Relaxed crystal structures

Ba3AgSn3 (C2/m), relaxed in r2SCAN+rVV10:
{"group": "C2/m", "cell": {"a": 12.396, "b": 5.123, "c": 16.749, "beta": 110.83}, "sites": [["Ba", "4i", 0.0295, 0, 0.2712], ["Ba", "4i", 0.1761, 0, 0.5793], ["Ba", "4i", 0.323, 0, 0.889], ["Ag", "4i", 0.3846, 0, 0.1162], ["Sn", "4i", 0.0767, 0, 0.9535], ["Sn", "4i", 0.3238, 0, 0.2693], ["Sn", "4i", 0.4653, 0, 0.5754]]}

AgSn2As3 (Cc), relaxed in r2SCAN+rVV10:
{"group": "Cc", "cell": {"a": 7.34, "b": 12.838, "c": 7.367, "beta": 108.94}, "sites": [["Ag", "4a", 0, 0.084, 0], ["Sn", "4a", 0.0039, 0.2505, 0.51], ["Sn", "4a", 0.0267, 0.4181, 0.012], ["As", "4a", 0.3727, 0.0805, 0.1315], ["As", "4a", 0.3876, 0.2508, 0.6277], ["As", "4a", 0.3981, 0.4192, 0.1368]]}

AgSn2Sb3 (Cc), relaxed in r2SCAN+rVV10:
{"group": "Cc", "cell": {"a": 7.871, "b": 13.723, "c": 7.897, "beta": 109.18}, "sites": [["Ag", "4a", 0, 0.0848, 0], ["Sn", "4a", 0.0067, 0.2499, 0.5146], ["Sn", "4a", 0.0261, 0.419, 0.0156], ["Sb", "4a", 0.3673, 0.0815, 0.1331], ["Sb", "4a", 0.3917, 0.2532, 0.6305], ["Sb", "4a", 0.4021, 0.4233, 0.1417]]}

SrAgSn3 (I4mm), relaxed in r2SCAN+rVV10:
{"group": "I4mm", "cell": {"a": 4.951, "c": 11.274}, "sites": [["Sr", "2a", 0, 0, 0], ["Ag", "2a", 0, 0, 0.3624], ["Sn", "2a", 0, 0, 0.5995], ["Sn", "4b", 0, 0.5, 0.249]]}

Na2AgSn2 (I41/amd), relaxed in r2SCAN+rVV10:
{"group": "I4_1/amd", "origin": 2, "cell": {"a": 4.76, "c": 21.444}, "sites": [["Na", "8e", 0, 0.25, 0.0529], ["Ag", "4a", 0, 0.75, 0.125], ["Sn", "8e", 0, 0.25, 0.2048]]}

Ba3AgSn3 (Imm2), relaxed in r2SCAN+rVV10:
{"group": "Imm2", "cell": {"a": 5.167, "b": 4.649, "c": 21.311}, "sites": [["Ba", "2a", 0, 0, 0.5], ["Ba", "2b", 0, 0.5, 0.6804], ["Ba", "2b", 0, 0.5, 0.3152], ["Ag", "2a", 0, 0, 0.0662], ["Sn", "2a", 0, 0, 0.9386], ["Sn", "2b", 0, 0.5, 0.1378], ["Sn", "2b", 0, 0.5, 0.8564]]}
